Relaxed structures from a DFT study of the aqueous cleavage of the Ge-Ge bond of GeH2(GeH3)-GeH3 (a cluster model of germanium) by water (helped by HF); 3 further explicit waters

They can include metastable forms and fragments. Learned potentials proposed many of the starting structures.

The reactants' complex (1 F, 3 Ge, 17 H and 4 O atoms, singlet), relaxed in B3LYP-D4 in a continuum of water:
25
pbc="F F F"
Ge -1.287 -0.949 -2.065
Ge -1.157 1.23 -0.982
Ge 0.801 2.476 -1.728
O -1.653 -1.441 2.01
F -0.097 0.337 3.418
O 1.586 1.139 1.902
O 0.37 -2.829 0.783
O 2.018 -0.768 0.114
H 0.115 -1.577 -2.199
H -2.182 -1.927 -1.274
H -1.877 -0.801 -3.484
H -1.115 1.061 0.55
H -2.433 2.038 -1.312
H 0.523 3.165 -3.081
H 1.196 3.561 -0.704
H 2.009 1.533 -1.914
H -0.398 -2.375 1.213
H -2.049 -0.917 1.296
H -1.148 -0.786 2.539
H 1.253 1.918 1.427
H 1.742 0.438 1.198
H 1.416 -1.53 0.321
H 0.005 -3.225 -0.023
H 0.62 0.692 2.762
H 1.742 -0.463 -0.765

The products' complex (1 F, 3 Ge, 17 H and 4 O atoms, singlet), relaxed in B3LYP-D4 in a continuum of water:
25
pbc="F F F"
Ge 1.028 3.16 0.27
Ge 2.258 1.339 -0.776
Ge -0.416 -0.397 2.386
O -0.547 -3.267 -0.176
F 1.332 -2.067 -1.712
O 1.037 0.283 -1.7
O -2.668 -1.581 -0.561
O -1.501 0.817 -1.095
H 0.38 4.036 -0.818
H 2.011 4.012 1.095
H -0.065 2.595 1.192
H 2.95 0.371 0.201
H 3.24 1.776 -1.879
H -0.795 -1.809 2.872
H 0.309 0.352 3.519
H -1.691 0.37 2.002
H 0.178 -2.851 -0.696
H -0.272 -3.179 0.75
H 1.204 -1.006 -1.7
H 0.512 -0.51 1.171
H -1.927 -2.226 -0.427
H -3.182 -1.936 -1.302
H -1.95 -0.049 -0.91
H -1.507 1.282 -0.244
H 0.083 0.486 -1.462

An intermediate (1 F, 3 Ge, 17 H and 4 O atoms, singlet), relaxed in B3LYP-D4 in a continuum of water:
25
pbc="F F F"
Ge -0.402 -1.297 3.221
Ge 0.728 0.753 2.56
Ge -1.904 -0.737 -0.457
O -0.575 0.652 -3.624
F 0.903 2.735 -0.513
O 1.694 -1.214 -0.709
O -0.338 1.522 1.182
O 1.49 0.997 -2.076
H 0.242 -1.773 4.537
H -1.895 -1.008 3.445
H -0.217 -2.365 2.133
H 2.101 0.586 1.887
H 0.745 1.893 3.589
H -3.146 -1.628 -0.023
H -0.95 -1.973 -0.813
H -2.395 -0.509 -1.966
H -1.264 0.208 -3.086
H 0.697 0.855 -2.696
H -0.4 0.042 -4.359
H 0.769 -1.519 -0.615
H 1.989 -1.03 0.197
H -0.904 0.817 0.662
H 0.201 2.073 0.458
H 1.238 1.78 -1.397
H 1.595 0.143 -1.536
